Relaxed surfaces of LuScO2 (R-3m)

Miller indices refer to the conventional cell with roughly a = 3.5 Å, c = 18.4 Å. A slab's termination, or an adsorbate's site, needn't be the most stable one. Unless it was free, the lattice is the bulk crystal's, which may come from another functional.

A (01-12) slab (3 Lu, 6 O and 3 Sc atoms), relaxed in RPBE:
12
Lattice="3.529 0 0 0 6.4937 0 0 0 22.3258" pbc="T T F"
O 0 0.393 7.671
Lu 1.765 5.733 8.35
Sc 0 2.253 8.416
O 0 4.261 8.797
O 1.765 5.856 10.506
Sc 1.765 1.329 11.163
Lu 0 4.576 11.163
O 1.765 3.296 11.82
O 0 4.891 13.529
Sc 0 0.405 13.91
Lu 1.765 3.419 13.976
O 0 2.265 14.655

A (01-12) slab with N added as an adsorbate (6 Lu, 1 N, 12 O and 6 Sc atoms), relaxed in RPBE with the first 14 atoms held:
25
Lattice="-7.058 0 0 -3.529 -6.4937 0 0 0 22.3258" pbc="T T F"
O -7.058 -6.101 6.421
O -3.529 -6.101 6.421
Lu -5.294 -0.76 7.1
Lu -1.765 -0.76 7.1
Sc -7.058 -4.24 7.166
Sc -3.529 -4.24 7.166
O -7.058 -2.233 7.547
O -3.529 -2.233 7.547
O -5.294 -0.638 9.256
O -1.765 -0.638 9.256
Sc -8.823 -5.165 9.913
Sc -5.294 -5.165 9.913
Lu -7.058 -1.918 9.913
Lu -3.529 -1.918 9.913
O -5.294 -3.251 10.46
O -1.765 -3.217 10.612
O -6.841 -1.503 12.077
O -3.746 -1.503 12.077
Lu -5.293 -3.117 12.646
Lu -1.764 -2.735 12.915
Sc -6.827 -6.257 13.102
Sc -3.76 -6.256 13.102
O -7.116 -4.193 13.274
O -3.47 -4.193 13.275
N -1.764 -0.66 13.934

A (01-12) slab with N added as an adsorbate (6 Lu, 1 N, 12 O and 6 Sc atoms), relaxed in RPBE with the first 14 atoms held:
25
Lattice="-7.058 0 0 -3.529 -6.4937 0 0 0 22.3258" pbc="T T F"
O -7.058 -6.101 6.421
O -3.529 -6.101 6.421
Lu -5.294 -0.76 7.1
Lu -1.765 -0.76 7.1
Sc -7.058 -4.24 7.166
Sc -3.529 -4.24 7.166
O -7.058 -2.233 7.547
O -3.529 -2.233 7.547
O -5.294 -0.638 9.256
O -1.765 -0.638 9.256
Sc -8.823 -5.165 9.913
Sc -5.294 -5.165 9.913
Lu -7.058 -1.918 9.913
Lu -3.529 -1.918 9.913
O -5.295 -3.203 10.557
O -1.763 -3.203 10.557
O -3.529 -5.613 10.78
O -3.529 -1.615 12.242
N -7.058 -1.605 12.457
Sc -7.058 -6.121 12.612
Sc -3.529 -6.063 12.688
Lu -5.341 -3.013 12.75
Lu -1.717 -3.013 12.75
O -7.058 -4.343 13.392
O -3.529 -4.184 13.494

A (01-12) slab with N added as an adsorbate (6 Lu, 1 N, 12 O and 6 Sc atoms), relaxed in RPBE with the first 14 atoms held:
25
Lattice="-7.058 0 0 -3.529 -6.4937 0 0 0 22.3258" pbc="T T F"
O -7.058 -6.101 6.421
O -3.529 -6.101 6.421
Lu -5.294 -0.76 7.1
Lu -1.765 -0.76 7.1
Sc -7.058 -4.24 7.166
Sc -3.529 -4.24 7.166
O -7.058 -2.233 7.547
O -3.529 -2.233 7.547
O -5.294 -0.638 9.256
O -1.765 -0.638 9.256
Sc -8.823 -5.165 9.913
Sc -5.294 -5.165 9.913
Lu -7.058 -1.918 9.913
Lu -3.529 -1.918 9.913
O -1.765 -3.162 10.446
O -5.294 -3.217 10.567
N -8.823 -5.562 11.902
O -7.118 -1.672 12.29
O -3.47 -1.671 12.29
Lu -8.823 -3.371 12.673
Sc -7.135 -6.157 12.783
Sc -3.453 -6.157 12.783
Lu -5.294 -3.107 12.776
O -6.952 -4.277 13.548
O -3.637 -4.277 13.548

A (01-12) slab (6 Lu, 12 O and 6 Sc atoms), relaxed in RPBE with the first 14 atoms held:
24
Lattice="-7.058 0 0 -3.529 -6.4937 0 0 0 22.3258" pbc="T T F"
O -7.058 -6.101 6.421
O -3.529 -6.101 6.421
Lu -5.294 -0.76 7.1
Lu -1.765 -0.76 7.1
Sc -7.058 -4.24 7.166
Sc -3.529 -4.24 7.166
O -7.058 -2.233 7.547
O -3.529 -2.233 7.547
O -5.294 -0.638 9.256
O -1.765 -0.638 9.256
Sc -8.823 -5.165 9.913
Sc -5.294 -5.165 9.913
Lu -7.058 -1.918 9.913
Lu -3.529 -1.918 9.913
O -5.294 -3.198 10.57
O -1.765 -3.198 10.572
O -7.056 -1.6 12.275
O -3.531 -1.6 12.275
Sc -7.056 -6.085 12.661
Sc -3.531 -6.085 12.661
Lu -5.293 -3.069 12.726
Lu -1.764 -3.068 12.728
O -7.057 -4.226 13.4
O -3.53 -4.226 13.4

A (01-12) slab (5 Lu, 10 O and 5 Sc atoms), relaxed in r2SCAN:
20
Lattice="3.4655 0 0 0 6.4179 0 0 0 27.9085" pbc="T T F"
O 0 0.381 7.681
Lu 1.733 5.659 8.342
Sc 0 2.235 8.382
O 0 4.22 8.778
O 1.733 5.81 10.47
Sc 1.733 1.347 11.102
Lu 0 4.486 11.083
O 1.733 3.261 11.746
O 0 4.897 13.3
Sc 0 0.402 13.954
Lu 1.733 3.611 13.954
O 0 2.325 14.609
O 1.733 3.961 16.163
Lu 0 2.736 16.826
Sc 1.733 5.875 16.807
O 1.733 1.412 17.438
O 0 3.002 19.131
Sc 0 4.987 19.527
Lu 1.733 1.562 19.567
O 0 0.423 20.227

A (01-12) slab with LuSc beyond the crystal's formula (8 Lu, 14 O and 8 Sc atoms), relaxed in r2SCAN:
30
Lattice="3.4655 0 0 0 12.8358 0 0 0 25.0569" pbc="T T F"
O 0 6.885 7.684
Sc 0 2.395 8.232
Lu 1.733 5.733 8.285
Sc 0 8.722 8.401
Lu 1.733 12.049 8.447
O 0 4.275 8.735
O 0 10.764 8.741
O 1.733 5.839 10.432
O 1.733 12.182 10.55
Sc 1.733 1.377 10.962
Lu 0 4.495 11.014
Sc 1.733 7.8 11.069
Lu 0 10.874 11.169
O 1.733 3.255 11.713
O 1.733 9.661 11.854
O 0 4.914 13.203
O 0 11.32 13.344
Lu 1.733 3.702 13.888
Sc 0 6.775 13.987
Lu 1.733 10.08 14.043
Sc 0 0.362 14.095
O 0 2.394 14.507
O 0 8.736 14.625
O 1.733 3.811 16.316
O 1.733 10.3 16.322
Lu 0 2.526 16.61
Sc 1.733 5.853 16.655
Lu 0 8.843 16.772
Sc 1.733 12.181 16.825
O 1.733 7.69 17.373

A (01-12) slab with LuSc beyond the crystal's formula (8 Lu, 14 O and 8 Sc atoms), relaxed in r2SCAN:
30
Lattice="6.4179 0 0 0 6.9311 0 0 0 25.0569" pbc="T T F"
O 0.375 0.001 7.662
Sc 2.247 0.002 8.309
Sc 2.418 3.467 8.349
Lu 5.651 1.681 8.352
Lu 5.661 5.249 8.36
O 4.311 3.47 8.815
O 4.241 6.927 8.771
O 5.801 1.687 10.49
O 5.808 5.244 10.501
Sc 1.372 1.771 11.004
Sc 1.38 5.16 11.014
Lu 4.424 0 11.079
Lu 4.53 3.465 11.103
O 3.242 1.755 11.759
O 3.246 5.177 11.795
O 4.911 0.021 13.262
O 4.915 3.443 13.297
Sc 0.36 0.038 14.043
Lu 3.627 1.733 13.954
Lu 3.733 5.198 13.978
Sc 0.368 3.427 14.053
O 2.357 3.511 14.567
O 2.35 6.886 14.556
O 3.847 1.729 16.242
O 3.917 5.202 16.286
Sc 5.739 1.731 16.708
Lu 2.506 3.517 16.705
Sc 5.911 5.196 16.748
Lu 2.496 6.88 16.697
O 1.365 5.198 17.394

A (01-12) slab with H added as an adsorbate (1 H, 6 Lu, 12 O and 6 Sc atoms), relaxed in RPBE with the first 14 atoms held:
25
Lattice="-7.058 0 0 -3.529 -6.4937 0 0 0 22.3258" pbc="T T F"
O -7.058 -6.101 6.421
O -3.529 -6.101 6.421
Lu -5.294 -0.76 7.1
Lu -1.765 -0.76 7.1
Sc -7.058 -4.24 7.166
Sc -3.529 -4.24 7.166
O -7.058 -2.233 7.547
O -3.529 -2.233 7.547
O -5.294 -0.638 9.256
O -1.765 -0.638 9.256
Sc -8.823 -5.165 9.913
Sc -5.294 -5.165 9.913
Lu -7.058 -1.918 9.913
Lu -3.529 -1.918 9.913
O -5.294 -3.21 10.518
O -1.765 -3.212 10.619
O -6.993 -1.589 12.187
O -3.595 -1.589 12.187
Lu -5.293 -3.069 12.67
Sc -6.913 -6.115 12.789
Sc -3.674 -6.116 12.789
Lu -1.765 -2.926 12.79
O -7.085 -4.2 13.372
O -3.503 -4.2 13.372
H -1.765 -0.539 13.886

A (01-12) slab with H added as an adsorbate (1 H, 6 Lu, 12 O and 6 Sc atoms), relaxed in RPBE with the first 14 atoms held:
25
Lattice="-7.058 0 0 -3.529 -6.4937 0 0 0 22.3258" pbc="T T F"
O -7.058 -6.101 6.421
O -3.529 -6.101 6.421
Lu -5.294 -0.76 7.1
Lu -1.765 -0.76 7.1
Sc -7.058 -4.24 7.166
Sc -3.529 -4.24 7.166
O -7.058 -2.233 7.547
O -3.529 -2.233 7.547
O -5.294 -0.638 9.256
O -1.765 -0.638 9.256
Sc -8.823 -5.165 9.913
Sc -5.294 -5.165 9.913
Lu -7.058 -1.918 9.913
Lu -3.529 -1.918 9.913
O -5.294 -3.197 10.54
O -1.765 -3.2 10.587
H -5.294 -5.419 11.934
O -7.029 -1.597 12.244
O -3.558 -1.597 12.244
Sc -7.023 -6.106 12.707
Sc -3.564 -6.106 12.707
Lu -5.294 -3.123 12.699
Lu -1.765 -3.046 12.767
O -7.081 -4.215 13.423
O -3.506 -4.215 13.423

A (01-12) slab with OH added as an adsorbate (1 H, 6 Lu, 13 O and 6 Sc atoms), relaxed in RPBE with the first 14 atoms held:
26
Lattice="-7.058 0 0 -3.529 -6.4937 0 0 0 22.3258" pbc="T T F"
O -7.058 -6.101 6.421
O -3.529 -6.101 6.421
Lu -5.294 -0.76 7.1
Lu -1.765 -0.76 7.1
Sc -7.058 -4.24 7.166
Sc -3.529 -4.24 7.166
O -7.058 -2.233 7.547
O -3.529 -2.233 7.547
O -5.294 -0.638 9.256
O -1.765 -0.638 9.256
Sc -8.823 -5.165 9.913
Sc -5.294 -5.165 9.913
Lu -7.058 -1.918 9.913
Lu -3.529 -1.918 9.913
O -1.764 -3.216 10.528
O -5.293 -3.221 10.617
O -7.107 -1.573 12.148
O -3.48 -1.573 12.148
Lu -1.764 -3.017 12.677
Lu -5.293 -2.913 12.795
Sc -7.153 -6.123 12.865
Sc -3.434 -6.124 12.867
O -7.048 -4.176 13.376
O -3.539 -4.177 13.375
O -5.292 -0.55 14.05
H -5.292 -0.395 15.011

A (01-12) slab with O added as an adsorbate (6 Lu, 13 O and 6 Sc atoms), relaxed in RPBE with the first 14 atoms held:
25
Lattice="-7.058 0 0 -3.529 -6.4937 0 0 0 22.3258" pbc="T T F"
O -7.058 -6.101 6.421
O -3.529 -6.101 6.421
Lu -5.294 -0.76 7.1
Lu -1.765 -0.76 7.1
Sc -7.058 -4.24 7.166
Sc -3.529 -4.24 7.166
O -7.058 -2.233 7.547
O -3.529 -2.233 7.547
O -5.294 -0.638 9.256
O -1.765 -0.638 9.256
Sc -8.823 -5.165 9.913
Sc -5.294 -5.165 9.913
Lu -7.058 -1.918 9.913
Lu -3.529 -1.918 9.913
O -5.293 -3.237 10.491
O -1.765 -3.214 10.635
O -6.908 -1.544 12.112
O -3.678 -1.544 12.112
Lu -5.293 -3.08 12.654
Lu -1.764 -2.778 12.863
Sc -6.862 -6.203 13.025
Sc -3.725 -6.204 13.026
O -7.106 -4.196 13.311
O -3.481 -4.196 13.311
O -1.765 -0.619 13.87

A (01-12) slab with O added as an adsorbate (6 Lu, 13 O and 6 Sc atoms), relaxed in RPBE with the first 14 atoms held:
25
Lattice="-7.058 0 0 -3.529 -6.4937 0 0 0 22.3258" pbc="T T F"
O -7.058 -6.101 6.421
O -3.529 -6.101 6.421
Lu -5.294 -0.76 7.1
Lu -1.765 -0.76 7.1
Sc -7.058 -4.24 7.166
Sc -3.529 -4.24 7.166
O -7.058 -2.233 7.547
O -3.529 -2.233 7.547
O -5.294 -0.638 9.256
O -1.765 -0.638 9.256
Sc -8.823 -5.165 9.913
Sc -5.294 -5.165 9.913
Lu -7.058 -1.918 9.913
Lu -3.529 -1.918 9.913
O -5.294 -3.174 10.633
O -1.764 -3.174 10.633
O -3.529 -5.721 10.8
O -3.529 -1.596 12.362
O -7.058 -1.623 12.541
Sc -7.058 -6.075 12.644
Sc -3.529 -6.058 12.704
Lu -5.299 -3.053 12.795
Lu -1.759 -3.053 12.795
O -7.058 -4.269 13.448
O -3.529 -4.203 13.507

A (01-12) slab with Cl added as an adsorbate (1 Cl, 6 Lu, 12 O and 6 Sc atoms), relaxed in RPBE with the first 14 atoms held:
25
Lattice="-7.058 0 0 -3.529 -6.4937 0 0 0 22.3258" pbc="T T F"
O -7.058 -6.101 6.421
O -3.529 -6.101 6.421
Lu -5.294 -0.76 7.1
Lu -1.765 -0.76 7.1
Sc -7.058 -4.24 7.166
Sc -3.529 -4.24 7.166
O -7.058 -2.233 7.547
O -3.529 -2.233 7.547
O -5.294 -0.638 9.256
O -1.765 -0.638 9.256
Sc -8.823 -5.165 9.913
Sc -5.294 -5.165 9.913
Lu -7.058 -1.918 9.913
Lu -3.529 -1.918 9.913
O -5.294 -3.216 10.525
O -1.765 -3.214 10.599
O -7.006 -1.571 12.161
O -3.581 -1.571 12.161
Lu -5.294 -3.038 12.672
Sc -6.987 -6.096 12.787
Sc -3.6 -6.096 12.787
Lu -1.765 -2.949 12.804
O -7.064 -4.183 13.344
O -3.523 -4.183 13.344
Cl -1.765 -0.727 14.653

A (01-12) slab with Cl added as an adsorbate (1 Cl, 6 Lu, 12 O and 6 Sc atoms), relaxed in RPBE with the first 14 atoms held:
25
Lattice="-7.058 0 0 -3.529 -6.4937 0 0 0 22.3258" pbc="T T F"
O -7.058 -6.101 6.421
O -3.529 -6.101 6.421
Lu -5.294 -0.76 7.1
Lu -1.765 -0.76 7.1
Sc -7.058 -4.24 7.166
Sc -3.529 -4.24 7.166
O -7.058 -2.233 7.547
O -3.529 -2.233 7.547
O -5.294 -0.638 9.256
O -1.765 -0.638 9.256
Sc -8.823 -5.165 9.913
Sc -5.294 -5.165 9.913
Lu -7.058 -1.918 9.913
Lu -3.529 -1.918 9.913
O -8.792 -3.217 10.591
O -5.324 -3.217 10.591
O -3.529 -1.544 12.062
O -7.058 -1.545 12.285
Sc -3.529 -6.042 12.633
Lu -5.28 -2.969 12.769
Lu -1.778 -2.969 12.769
Sc -7.058 -6.136 12.922
O -7.058 -4.172 13.323
O -3.529 -4.182 13.297
Cl -3.529 -1.056 15.003
